Relaxed surfaces of Ba13B66 (P4/mmm)

Miller indices refer to the conventional cell with roughly a = 4.3 Å, c = 52.7 Å. A slab's termination, or an adsorbate's site, needn't be the most stable one. Unless it was free, the lattice is the bulk crystal's, which may come from another functional.

A (111) slab (264 B and 52 Ba atoms), relaxed in r2SCAN+rVV10 with the first 119 atoms held:
316
Lattice="6.0253 0 0 3.0126 52.7814 0 0 0 27.6933" pbc="T T F"
B 2.125 16.617 11.722
B 3.9 16.617 11.722
B 3.013 32.252 11.727
B 3.9 48.063 11.742
B 8.15 48.063 11.742
Ba 6.025 33.158 11.779
B 3.013 34.002 11.827
B 2.126 20.878 11.965
B 3.899 20.878 11.965
B 3.013 36.507 11.97
Ba 6.025 37.398 12.021
B 3.9 52.316 11.985
B 8.15 52.316 11.985
B 3.013 38.254 12.07
B 0.887 3.788 12.228
B 5.138 3.788 12.228
B 3.013 40.759 12.213
Ba 6.025 41.641 12.264
B 3.013 42.506 12.313
B 0.887 8.041 12.472
B 5.138 8.041 12.472
B 2.126 30.942 12.54
B 3.899 30.942 12.54
B 3.013 45.012 12.457
Ba 6.025 45.889 12.507
B 3.013 46.76 12.557
B 0.888 12.294 12.715
B 5.138 12.294 12.715
B 3.013 49.265 12.7
Ba 6.025 50.14 12.75
B 2.125 35.203 12.785
B 3.9 35.203 12.785
B 3.013 51.013 12.8
B 6.025 0.737 12.943
Ba 3.013 1.61 12.993
B 6.025 2.485 13.043
B 5.137 16.546 12.958
B 6.913 16.546 12.958
B 3.9 39.456 13.028
B 8.15 39.456 13.028
B 6.025 4.99 13.186
Ba 3.013 5.86 13.236
B 5.139 20.807 13.202
B 6.912 20.807 13.202
B 6.025 6.738 13.286
B 3.9 43.709 13.271
B 8.15 43.709 13.271
B 6.025 9.243 13.429
Ba 3.013 10.108 13.479
B 6.025 10.99 13.529
B 3.9 47.962 13.514
B 8.15 47.962 13.514
B 6.025 13.496 13.672
Ba 3.013 14.352 13.721
B 6.025 15.243 13.772
B 5.139 30.872 13.778
B 6.912 30.872 13.778
B 3.9 52.215 13.757
B 8.15 52.215 13.757
B 6.025 17.747 13.915
B 0.887 3.687 14
B 5.138 3.687 14
Ba 3.013 18.592 13.964
B 6.025 19.497 14.015
B 5.137 35.133 14.02
B 6.913 35.133 14.02
B 0.887 7.94 14.244
B 5.138 7.94 14.244
B 6.025 22.029 14.16
Ba 3.013 22.76 14.202
B 5.138 39.385 14.264
B 6.913 39.385 14.264
Ba 6.025 25.789 14.375
B 0.888 12.193 14.487
B 5.138 12.193 14.487
Ba 3.013 28.818 14.548
B 5.138 43.638 14.507
B 6.913 43.638 14.507
B 6.025 29.549 14.59
B 5.137 16.445 14.73
B 6.913 16.445 14.73
B 6.025 32.081 14.735
B 5.138 47.891 14.75
B 6.913 47.891 14.75
Ba 3.013 32.986 14.787
B 6.025 33.83 14.835
B 5.139 20.706 14.972
B 6.912 20.706 14.972
B 6.025 36.335 14.978
Ba 3.013 37.226 15.029
B 5.138 52.144 14.993
B 6.913 52.144 14.993
B 6.025 38.082 15.078
B 2.125 3.616 15.236
B 3.9 3.616 15.236
B 6.025 40.587 15.221
Ba 3.013 41.469 15.272
B 6.025 42.334 15.321
B 2.125 7.869 15.479
B 3.9 7.869 15.479
B 5.139 30.77 15.548
B 6.912 30.77 15.548
B 6.025 44.84 15.464
Ba 3.013 45.717 15.515
B 6.025 46.588 15.564
B 2.125 12.122 15.722
B 3.9 12.122 15.722
B 6.025 49.093 15.707
B 5.137 35.031 15.793
B 6.913 35.031 15.793
Ba 3.013 49.968 15.758
B 6.025 50.841 15.807
B 3.013 0.565 15.951
Ba 6.025 1.438 16.001
B 2.125 16.374 15.965
B 3.9 16.374 15.965
B 5.138 39.284 16.036
B 6.913 39.284 16.036
B 3.013 2.313 16.051
Ba 6.025 26.089 7.766
Ba 3.013 18.817 7.94
B 6.025 18.203 8.103
Ba 3.013 22.943 8.135
B 5.222 35.436 8.073
B 6.829 35.436 8.073
B 6.025 19.863 8.198
B 0.778 4.027 8.306
B 5.247 4.027 8.306
B 6.025 22.269 8.264
B 5.229 39.712 8.321
B 6.822 39.712 8.321
B 0.782 8.271 8.536
B 5.243 8.271 8.536
Ba 3.013 29.276 8.537
B 5.23 43.969 8.567
B 6.821 43.969 8.567
B 6.025 30.044 8.676
Ba 3.013 33.358 8.724
B 0.78 12.493 8.782
B 5.245 12.493 8.782
B 6.025 34.099 8.805
Ba 3.013 37.565 8.837
B 5.23 48.225 8.807
B 6.821 48.225 8.807
B 5.209 17.032 8.907
B 6.842 17.032 8.907
B 5.097 21.058 8.953
B 6.954 21.058 8.953
B 6.025 32.403 8.957
B 6.025 36.676 8.953
B 6.025 38.382 9.067
Ba 3.013 41.809 9.09
B 5.232 52.473 9.055
B 6.818 52.473 9.055
B 2.133 3.962 9.187
B 3.893 3.962 9.187
B 6.025 40.943 9.218
B 6.025 42.643 9.318
Ba 3.013 46.06 9.335
B 2.133 8.217 9.43
B 3.892 8.217 9.43
B 5.09 31.146 9.522
B 6.961 31.146 9.522
B 6.025 45.201 9.462
B 6.025 46.899 9.558
Ba 3.013 50.307 9.571
B 2.131 12.467 9.671
B 3.894 12.467 9.671
B 6.025 49.455 9.705
B 5.171 35.353 9.844
B 6.88 35.353 9.844
B 6.025 51.151 9.804
B 3.013 0.941 9.934
Ba 6.025 1.65 9.891
B 2.133 16.739 9.937
B 3.892 16.739 9.937
B 3.013 2.654 10.037
B 5.173 39.61 10.096
B 6.877 39.61 10.096
B 3.013 5.175 10.179
B 2.137 20.958 10.187
B 3.888 20.958 10.187
Ba 6.025 6.025 10.312
B 3.013 6.895 10.268
B 5.174 43.871 10.342
B 6.877 43.871 10.342
B 3.013 9.433 10.414
B 3.013 11.152 10.517
Ba 6.025 10.288 10.562
Ba 6.025 14.662 10.64
B 5.175 48.125 10.582
B 6.875 48.125 10.582
B 3.013 13.687 10.651
B 3.013 15.419 10.75
B 2.139 31.06 10.764
B 3.886 31.06 10.764
B 5.177 52.38 10.827
B 6.873 52.38 10.827
B 3.013 17.929 10.927
B 2.116 3.858 10.987
B 3.91 3.858 10.987
B 3.013 19.663 11.027
B 2.134 35.302 11.014
B 3.892 35.302 11.014
Ba 6.025 18.836 11.08
B 3.013 22.197 11.138
B 2.122 8.113 11.23
B 3.903 8.113 11.23
Ba 6.025 22.936 11.167
Ba 3.013 25.943 11.19
B 3.889 39.554 11.257
B 8.161 39.554 11.257
B 2.117 12.372 11.47
B 3.908 12.372 11.47
Ba 6.025 29.001 11.495
B 3.889 43.809 11.501
B 8.161 43.809 11.501
B 3.013 29.727 11.571
B 3.013 4.826 16.173
Ba 6.025 5.686 16.192
B 2.112 20.641 16.202
B 3.913 20.641 16.202
B 3.013 6.562 16.274
B 5.149 43.539 16.277
B 6.902 43.539 16.277
B 3.013 9.072 16.419
Ba 6.025 9.932 16.431
B 3.013 10.805 16.516
B 5.149 47.797 16.521
B 6.902 47.797 16.521
Ba 6.025 14.133 16.602
B 3.013 13.316 16.677
B 3.013 15.056 16.77
B 2.112 30.678 16.771
B 3.914 30.678 16.771
B 5.147 52.052 16.765
B 6.904 52.052 16.765
B 2.137 3.528 17.018
B 3.888 3.528 17.018
B 3.013 17.578 16.962
B 3.013 19.35 17.036
B 2.164 34.95 16.955
B 3.861 34.95 16.955
Ba 6.025 18.345 17.099
B 3.013 21.891 17.105
Ba 6.025 22.739 17.106
B 3.863 39.218 17.197
B 8.188 39.218 17.197
B 2.135 7.763 17.258
B 3.89 7.763 17.258
Ba 6.025 28.493 17.433
B 3.864 43.48 17.437
B 8.187 43.48 17.437
B 2.132 11.998 17.502
B 3.893 11.998 17.502
B 3.013 29.333 17.525
B 3.013 31.852 17.737
B 3.864 47.749 17.683
B 8.186 47.749 17.683
B 2.134 16.24 17.758
B 3.891 16.24 17.758
Ba 6.025 32.867 17.918
B 3.013 33.592 17.859
B 3.868 52.017 17.935
B 8.182 52.017 17.935
B 2.129 20.615 17.999
B 3.897 20.615 17.999
B 3.013 36.176 17.982
Ba 3.013 25.566 18.075
B 3.013 37.882 18.076
Ba 6.025 37.028 18.205
B 3.013 40.444 18.223
B 0.935 3.483 18.27
B 5.09 3.483 18.27
B 3.013 42.148 18.32
Ba 6.025 41.289 18.443
B 0.94 7.684 18.511
B 5.085 7.684 18.511
B 3.013 44.71 18.463
B 2.131 30.5 18.56
B 3.894 30.5 18.56
B 3.013 46.417 18.565
B 0.925 11.861 18.734
B 5.1 11.861 18.734
B 2.219 34.85 18.726
B 3.806 34.85 18.726
Ba 6.025 45.55 18.686
B 3.013 48.984 18.715
B 6.025 2.213 18.832
B 5.216 15.93 18.781
B 6.835 15.93 18.781
B 3.013 50.699 18.83
B 5.257 20.601 18.871
B 6.794 20.601 18.871
Ba 6.025 49.812 18.936
B 6.025 0.504 18.971
B 6.025 4.671 19.011
B 3.809 39.115 18.971
B 8.242 39.115 18.971
Ba 3.013 1.272 19.06
B 6.025 6.423 19.108
Ba 3.013 5.516 19.188
B 6.025 8.874 19.248
B 3.809 43.383 19.212
B 8.242 43.383 19.212
Ba 3.013 9.761 19.441
B 6.025 10.607 19.367
B 5.259 30.425 19.424
B 6.792 30.425 19.424
B 6.025 13.074 19.49
B 3.809 47.652 19.459
B 8.241 47.652 19.459
B 6.025 14.729 19.571
Ba 3.013 14.089 19.738
B 3.816 51.946 19.707
B 8.235 51.946 19.707

A (110) slab (264 B and 52 Ba atoms), relaxed in r2SCAN+rVV10 with the first 101 atoms held:
316
Lattice="6.0253 0 0 0 52.6954 0 0 0 26.9641" pbc="T T F"
B 0.887 0 11.8
B 5.138 0 11.8
B 0.887 4.26 11.8
B 5.138 4.26 11.8
B 0.887 8.52 11.8
B 5.138 8.52 11.8
B 0.888 12.78 11.8
B 5.138 12.78 11.8
B 0.888 17.039 11.8
B 5.137 17.039 11.8
B 0.886 21.307 11.799
B 5.139 21.307 11.799
B 0.886 31.388 11.799
B 5.139 31.388 11.799
B 0.888 35.656 11.8
B 5.137 35.656 11.8
B 0.888 39.915 11.8
B 5.138 39.915 11.8
B 0.887 44.175 11.8
B 5.138 44.175 11.8
B 0.887 48.435 11.8
B 5.138 48.435 11.8
B 2.125 0 13.038
B 3.9 0 13.038
B 2.125 4.26 13.038
B 3.9 4.26 13.038
B 2.125 8.52 13.038
B 3.9 8.52 13.038
B 2.125 12.78 13.038
B 3.9 12.78 13.038
B 2.125 17.039 13.037
B 3.9 17.039 13.037
B 2.126 21.307 13.039
B 3.899 21.307 13.039
B 2.126 31.388 13.039
B 3.899 31.388 13.039
B 2.125 35.656 13.037
B 3.9 35.656 13.037
B 2.125 39.915 13.038
B 3.9 39.915 13.038
B 2.125 44.175 13.038
B 3.9 44.175 13.038
B 2.125 48.435 13.038
B 3.9 48.435 13.038
B 3.013 1.255 13.925
Ba 0 2.129 13.925
B 3.013 3.005 13.925
B 3.013 5.515 13.925
Ba 0 6.387 13.925
B 3.013 7.265 13.925
B 3.013 9.775 13.925
Ba 0 10.641 13.925
B 3.013 11.525 13.925
B 3.013 14.035 13.925
Ba 0 14.892 13.925
B 3.013 15.784 13.925
B 3.013 18.293 13.925
Ba 0 19.139 13.925
B 3.013 20.046 13.925
B 3.013 22.582 13.925
Ba 0 23.314 13.925
Ba 3.013 26.348 13.925
Ba 0 29.382 13.925
B 3.013 30.114 13.925
B 3.013 32.65 13.925
Ba 0 33.557 13.925
B 3.013 34.402 13.925
B 3.013 36.911 13.925
Ba 0 37.803 13.925
B 3.013 38.661 13.925
B 3.013 41.17 13.925
Ba 0 42.054 13.925
B 3.013 42.92 13.925
B 3.013 45.43 13.925
Ba 0 46.309 13.925
B 3.013 47.18 13.925
B 3.013 49.69 13.925
Ba 0 50.566 13.925
B 3.013 51.441 13.925
B 2.125 0 14.813
B 3.9 0 14.813
B 2.125 4.26 14.813
B 3.9 4.26 14.813
B 2.125 8.52 14.813
B 3.9 8.52 14.813
B 2.125 12.78 14.813
B 3.9 12.78 14.813
B 2.125 17.039 14.813
B 3.9 17.039 14.813
B 2.126 21.307 14.812
B 3.899 21.307 14.812
B 2.126 31.388 14.812
B 3.899 31.388 14.812
B 2.125 35.656 14.813
B 3.9 35.656 14.813
B 2.125 39.915 14.813
B 3.9 39.915 14.813
B 2.125 44.175 14.813
B 3.9 44.175 14.813
B 2.125 48.435 14.813
B 3.9 48.435 14.813
Ba 3.013 26.348 7.315
Ba 0 23.155 7.901
Ba 0 29.54 7.901
Ba 0 2.129 7.975
Ba 0 6.386 7.975
Ba 0 10.639 7.975
Ba 0 14.882 7.975
Ba 0 19.074 7.972
B 3.013 22.304 7.967
B 3.013 30.392 7.967
Ba 0 33.622 7.972
Ba 0 37.814 7.975
Ba 0 42.056 7.975
Ba 0 46.309 7.975
Ba 0 50.566 7.975
B 3.013 1.242 8.102
B 3.013 3.015 8.102
B 3.013 5.498 8.101
B 3.013 7.268 8.102
B 3.013 9.747 8.097
B 3.013 11.515 8.103
B 3.013 13.985 8.1
B 3.013 15.746 8.105
B 3.013 18.222 8.097
B 3.013 19.96 8.108
B 3.013 32.735 8.108
B 3.013 34.473 8.097
B 3.013 36.949 8.105
B 3.013 38.711 8.1
B 3.013 41.181 8.103
B 3.013 42.949 8.097
B 3.013 45.427 8.102
B 3.013 47.198 8.101
B 3.013 49.681 8.102
B 3.013 51.453 8.102
B 2.068 0 8.744
B 3.957 0 8.744
B 2.068 4.256 8.744
B 3.957 4.256 8.744
B 2.068 8.509 8.746
B 3.957 8.509 8.746
B 2.068 12.752 8.749
B 3.958 12.752 8.749
B 2.072 16.988 8.748
B 3.954 16.988 8.748
B 2.072 35.707 8.748
B 3.954 35.707 8.748
B 2.068 39.943 8.749
B 3.958 39.943 8.749
B 2.068 44.186 8.746
B 3.957 44.186 8.746
B 2.068 48.439 8.744
B 3.957 48.439 8.744
B 2.062 21.18 8.757
B 3.963 21.18 8.757
B 2.062 31.515 8.757
B 3.963 31.515 8.757
B 0.877 0 10.014
B 5.148 0 10.014
B 0.877 4.259 10.014
B 5.148 4.259 10.014
B 0.877 8.516 10.015
B 5.148 8.516 10.015
B 0.877 12.769 10.016
B 5.149 12.769 10.016
B 0.878 17.016 10.017
B 5.148 17.016 10.017
B 0.872 21.245 10.018
B 5.153 21.245 10.018
B 0.872 31.45 10.018
B 5.153 31.45 10.018
B 0.878 35.679 10.017
B 5.148 35.679 10.017
B 0.877 39.927 10.016
B 5.149 39.927 10.016
B 0.877 44.179 10.015
B 5.148 44.179 10.015
B 0.877 48.437 10.014
B 5.148 48.437 10.014
Ba 3.013 23.273 10.826
Ba 0 26.348 10.779
Ba 3.013 29.422 10.826
B 0 1.258 10.927
B 0 3.001 10.928
B 0 5.518 10.927
B 0 7.26 10.929
B 0 9.776 10.928
B 0 11.517 10.933
B 0 14.032 10.927
B 0 15.771 10.938
B 0 18.281 10.93
B 0 20.019 10.948
B 0 22.554 10.879
B 0 30.141 10.879
B 0 32.676 10.948
B 0 34.415 10.93
B 0 36.924 10.938
B 0 38.663 10.927
B 0 41.179 10.933
B 0 42.919 10.928
B 0 45.436 10.929
B 0 47.177 10.927
B 0 49.694 10.928
B 0 51.437 10.927
Ba 3.013 2.13 10.957
Ba 3.013 6.388 10.958
Ba 3.013 10.644 10.958
Ba 3.013 14.894 10.958
Ba 3.013 19.123 10.965
Ba 3.013 33.572 10.965
Ba 3.013 37.801 10.958
Ba 3.013 42.052 10.958
Ba 3.013 46.307 10.958
Ba 3.013 50.566 10.957
B 0.897 21.336 16.039
B 5.128 21.336 16.039
B 0.897 31.36 16.039
B 5.128 31.36 16.039
B 0.892 0 16.058
B 5.133 0 16.058
B 0.892 4.261 16.058
B 5.133 4.261 16.058
B 0.892 8.523 16.059
B 5.133 8.523 16.059
B 0.892 12.786 16.058
B 5.134 12.786 16.058
B 0.894 17.061 16.063
B 5.132 17.061 16.063
B 0.894 35.634 16.063
B 5.132 35.634 16.063
B 0.892 39.909 16.058
B 5.134 39.909 16.058
B 0.892 44.172 16.059
B 5.133 44.172 16.059
B 0.892 48.435 16.058
B 5.133 48.435 16.058
Ba 3.013 23.49 16.825
Ba 3.013 29.205 16.825
B 0 1.269 16.943
Ba 3.013 2.131 16.869
B 0 2.992 16.943
B 0 5.531 16.943
Ba 3.013 6.392 16.871
B 0 7.254 16.943
B 0 9.794 16.945
Ba 3.013 10.655 16.874
B 0 11.519 16.947
B 0 14.062 16.942
Ba 3.013 14.92 16.859
B 0 15.79 16.945
Ba 3.013 19.215 16.927
B 0 20.097 16.946
B 0 22.644 16.864
B 0 30.051 16.864
B 0 32.598 16.946
Ba 3.013 33.48 16.927
B 0 36.905 16.945
Ba 3.013 37.776 16.859
B 0 38.633 16.942
B 0 41.176 16.947
Ba 3.013 42.04 16.874
B 0 42.901 16.945
B 0 45.441 16.943
Ba 3.013 46.304 16.871
B 0 47.165 16.943
B 0 49.704 16.943
Ba 3.013 50.565 16.869
B 0 51.426 16.943
B 0 18.341 16.96
B 0 34.355 16.96
Ba 0 26.348 17.65
B 0.88 21.421 17.834
B 5.145 21.421 17.834
B 0.88 31.275 17.834
B 5.145 31.275 17.834
B 0.879 0 17.861
B 5.147 0 17.861
B 0.878 4.261 17.861
B 5.147 4.261 17.861
B 0.879 8.523 17.862
B 5.147 8.523 17.862
B 0.879 12.793 17.861
B 5.147 12.793 17.861
B 0.88 17.057 17.866
B 5.145 17.057 17.866
B 0.88 35.638 17.866
B 5.145 35.638 17.866
B 0.879 39.903 17.861
B 5.147 39.903 17.861
B 0.879 44.172 17.862
B 5.147 44.172 17.862
B 0.878 48.434 17.861
B 5.147 48.434 17.861
B 2.243 21.454 18.711
B 3.782 21.454 18.711
B 2.243 31.241 18.711
B 3.782 31.241 18.711
B 2.231 0 18.757
B 3.794 0 18.757
B 2.231 4.261 18.757
B 3.794 4.261 18.757
B 2.231 8.522 18.757
B 3.794 8.522 18.757
B 2.231 12.798 18.757
B 3.794 12.798 18.757
B 2.232 17.033 18.761
B 3.793 17.033 18.761
B 2.232 35.662 18.761
B 3.793 35.662 18.761
B 2.231 39.898 18.757
B 3.794 39.898 18.757
B 2.231 44.174 18.757
B 3.794 44.174 18.757
B 2.231 48.435 18.757
B 3.794 48.435 18.757

A (110) slab (264 B and 52 Ba atoms), relaxed in r2SCAN+rVV10:
316
Lattice="6.0253 0 0 0 52.6954 0 0 0 26.6135" pbc="T T F"
B 0.796 0 7.979
B 5.23 0 7.979
B 0.796 4.28 7.979
B 5.23 4.28 7.979
B 0.796 8.56 7.979
B 5.23 8.56 7.979
B 0.796 12.841 7.978
B 5.229 12.841 7.978
B 0.797 17.119 7.972
B 5.228 17.119 7.972
B 0.803 21.44 7.998
B 5.222 21.44 7.998
B 0.803 31.255 7.998
B 5.222 31.255 7.998
B 0.797 35.576 7.972
B 5.228 35.576 7.972
B 0.796 39.855 7.978
B 5.229 39.855 7.978
B 0.796 44.135 7.979
B 5.23 44.135 7.979
B 0.796 48.415 7.979
B 5.23 48.415 7.979
Ba 0 26.348 8.178
Ba 3.013 2.14 8.626
Ba 3.013 6.42 8.625
Ba 3.013 10.698 8.622
Ba 3.013 14.969 8.613
Ba 3.013 19.228 8.604
Ba 3.013 33.468 8.604
Ba 3.013 37.726 8.613
Ba 3.013 41.998 8.622
Ba 3.013 46.276 8.625
Ba 3.013 50.555 8.626
Ba 3.013 23.29 8.69
Ba 3.013 29.406 8.69
B 0 1.285 8.801
B 0 2.995 8.801
B 0 5.565 8.801
B 0 7.275 8.801
B 0 9.845 8.801
B 0 11.555 8.801
B 0 14.125 8.802
B 0 15.837 8.799
B 0 18.406 8.793
B 0 20.124 8.786
B 0 22.731 8.833
B 0 29.965 8.833
B 0 32.571 8.786
B 0 34.289 8.793
B 0 36.859 8.799
B 0 38.57 8.802
B 0 41.14 8.801
B 0 42.85 8.801
B 0 45.42 8.801
B 0 47.13 8.801
B 0 49.701 8.801
B 0 51.41 8.801
B 0.85 0 9.757
B 5.175 0 9.757
B 0.85 4.28 9.757
B 5.175 4.28 9.757
B 0.85 8.56 9.756
B 5.175 8.56 9.756
B 0.851 12.839 9.755
B 5.175 12.839 9.755
B 0.851 17.123 9.751
B 5.174 17.123 9.751
B 0.849 21.404 9.765
B 5.176 21.404 9.765
B 0.849 31.291 9.765
B 5.176 31.291 9.765
B 0.851 35.573 9.751
B 5.174 35.573 9.751
B 0.851 39.856 9.755
B 5.175 39.856 9.755
B 0.85 44.135 9.756
B 5.175 44.135 9.756
B 0.85 48.415 9.757
B 5.175 48.415 9.757
B 2.135 0 10.914
B 3.89 0 10.914
B 2.135 4.28 10.913
B 3.89 4.28 10.913
B 2.135 8.56 10.913
B 3.89 8.56 10.913
B 2.135 12.837 10.912
B 3.89 12.837 10.912
B 2.135 17.116 10.911
B 3.89 17.116 10.911
B 2.136 21.388 10.925
B 3.89 21.388 10.925
B 2.136 31.308 10.925
B 3.89 31.308 10.925
B 2.135 35.58 10.911
B 3.89 35.58 10.911
B 2.135 39.858 10.912
B 3.89 39.858 10.912
B 2.135 44.136 10.913
B 3.89 44.136 10.913
B 2.135 48.416 10.913
B 3.89 48.416 10.913
Ba 3.013 26.348 11.556
B 3.013 1.262 11.791
Ba 0 2.14 11.82
B 3.013 3.018 11.791
B 3.013 5.542 11.791
Ba 0 6.419 11.819
B 3.013 7.297 11.79
B 3.013 9.821 11.791
Ba 0 10.696 11.819
B 3.013 11.576 11.79
B 3.013 14.098 11.789
Ba 0 14.967 11.816
B 3.013 15.851 11.787
B 3.013 18.371 11.796
Ba 0 19.23 11.814
B 3.013 20.123 11.798
B 3.013 22.67 11.786
Ba 0 23.44 11.803
Ba 0 29.255 11.803
B 3.013 30.025 11.786
B 3.013 32.572 11.798
Ba 0 33.466 11.814
B 3.013 34.325 11.796
B 3.013 36.844 11.787
Ba 0 37.729 11.816
B 3.013 38.597 11.789
B 3.013 41.12 11.79
Ba 0 42 11.819
B 3.013 42.874 11.791
B 3.013 45.398 11.79
Ba 0 46.277 11.819
B 3.013 47.154 11.791
B 3.013 49.678 11.791
Ba 0 50.556 11.82
B 3.013 51.433 11.791
B 2.126 0 12.684
B 3.899 0 12.684
B 2.126 4.28 12.684
B 3.899 4.28 12.684
B 2.126 8.559 12.684
B 3.899 8.559 12.684
B 2.126 12.838 12.684
B 3.899 12.838 12.684
B 2.126 17.109 12.684
B 3.899 17.109 12.684
B 2.127 21.396 12.687
B 3.898 21.396 12.687
B 2.127 31.3 12.687
B 3.898 31.3 12.687
B 2.126 35.586 12.684
B 3.899 35.586 12.684
B 2.126 39.858 12.684
B 3.899 39.858 12.684
B 2.126 44.136 12.684
B 3.899 44.136 12.684
B 2.126 48.416 12.684
B 3.899 48.416 12.684
B 0.886 0 13.929
B 5.139 0 13.929
B 0.886 4.28 13.929
B 5.139 4.28 13.929
B 0.886 8.559 13.929
B 5.139 8.559 13.929
B 0.886 12.838 13.93
B 5.139 12.838 13.93
B 0.887 17.109 13.93
B 5.138 17.109 13.93
B 0.885 21.396 13.927
B 5.14 21.396 13.927
B 0.885 31.3 13.927
B 5.14 31.3 13.927
B 0.887 35.586 13.93
B 5.138 35.586 13.93
B 0.886 39.858 13.93
B 5.139 39.858 13.93
B 0.886 44.136 13.929
B 5.139 44.136 13.929
B 0.886 48.416 13.929
B 5.139 48.416 13.929
B 0 1.262 14.823
Ba 3.013 2.14 14.794
B 0 3.018 14.823
B 0 5.542 14.823
Ba 3.013 6.419 14.794
B 0 7.297 14.823
B 0 9.821 14.823
Ba 3.013 10.696 14.795
B 0 11.576 14.823
B 0 14.098 14.824
Ba 3.013 14.967 14.798
B 0 15.851 14.826
B 0 18.371 14.818
Ba 3.013 19.23 14.799
B 0 20.123 14.816
B 0 22.67 14.827
Ba 3.013 23.44 14.81
Ba 3.013 29.255 14.81
B 0 30.025 14.827
B 0 32.572 14.816
Ba 3.013 33.466 14.799
B 0 34.325 14.818
B 0 36.844 14.826
Ba 3.013 37.729 14.798
B 0 38.597 14.824
B 0 41.12 14.823
Ba 3.013 42 14.795
B 0 42.874 14.823
B 0 45.398 14.823
Ba 3.013 46.277 14.794
B 0 47.154 14.823
B 0 49.678 14.823
Ba 3.013 50.556 14.794
B 0 51.433 14.823
Ba 0 26.348 15.058
B 0.878 0 15.7
B 5.148 0 15.7
B 0.878 4.28 15.7
B 5.148 4.28 15.7
B 0.878 8.56 15.7
B 5.148 8.56 15.7
B 0.878 12.837 15.701
B 5.148 12.837 15.701
B 0.878 17.116 15.702
B 5.148 17.116 15.702
B 0.877 21.388 15.688
B 5.148 21.388 15.688
B 0.877 31.308 15.688
B 5.148 31.308 15.688
B 0.878 35.58 15.702
B 5.148 35.58 15.702
B 0.878 39.858 15.701
B 5.148 39.858 15.701
B 0.878 44.136 15.7
B 5.148 44.136 15.7
B 0.878 48.416 15.7
B 5.148 48.416 15.7
B 2.163 21.404 16.848
B 3.862 21.404 16.848
B 2.163 31.291 16.848
B 3.862 31.291 16.848
B 2.162 0 16.857
B 3.863 0 16.857
B 2.162 4.28 16.857
B 3.863 4.28 16.857
B 2.162 8.56 16.857
B 3.863 8.56 16.857
B 2.162 12.839 16.858
B 3.863 12.839 16.858
B 2.161 17.123 16.862
B 3.864 17.123 16.862
B 2.161 35.573 16.862
B 3.864 35.573 16.862
B 2.162 39.856 16.858
B 3.863 39.856 16.858
B 2.162 44.135 16.857
B 3.863 44.135 16.857
B 2.162 48.415 16.857
B 3.863 48.415 16.857
B 3.013 1.285 17.812
B 3.013 2.995 17.812
B 3.013 5.565 17.812
B 3.013 7.275 17.812
B 3.013 9.845 17.812
B 3.013 11.555 17.813
B 3.013 14.125 17.811
B 3.013 15.837 17.814
B 3.013 18.406 17.821
B 3.013 20.124 17.828
B 3.013 22.731 17.78
B 3.013 29.965 17.78
B 3.013 32.571 17.828
B 3.013 34.289 17.821
B 3.013 36.859 17.814
B 3.013 38.57 17.811
B 3.013 41.14 17.813
B 3.013 42.85 17.812
B 3.013 45.42 17.812
B 3.013 47.13 17.812
B 3.013 49.701 17.812
B 3.013 51.41 17.812
Ba 0 23.29 17.923
Ba 0 29.406 17.923
Ba 0 2.14 17.988
Ba 0 6.42 17.988
Ba 0 10.698 17.992
Ba 0 14.969 18.001
Ba 0 19.228 18.009
Ba 0 33.468 18.009
Ba 0 37.726 18.001
Ba 0 41.998 17.992
Ba 0 46.276 17.988
Ba 0 50.555 17.988
Ba 3.013 26.348 18.435
B 2.217 0 18.634
B 3.808 0 18.634
B 2.217 4.28 18.634
B 3.808 4.28 18.634
B 2.217 8.56 18.634
B 3.808 8.56 18.634
B 2.217 12.841 18.636
B 3.809 12.841 18.636
B 2.215 17.119 18.641
B 3.81 17.119 18.641
B 2.21 21.44 18.615
B 3.816 21.44 18.615
B 2.21 31.255 18.615
B 3.816 31.255 18.615
B 2.215 35.576 18.641
B 3.81 35.576 18.641
B 2.217 39.855 18.636
B 3.809 39.855 18.636
B 2.217 44.135 18.634
B 3.808 44.135 18.634
B 2.217 48.415 18.634
B 3.808 48.415 18.634
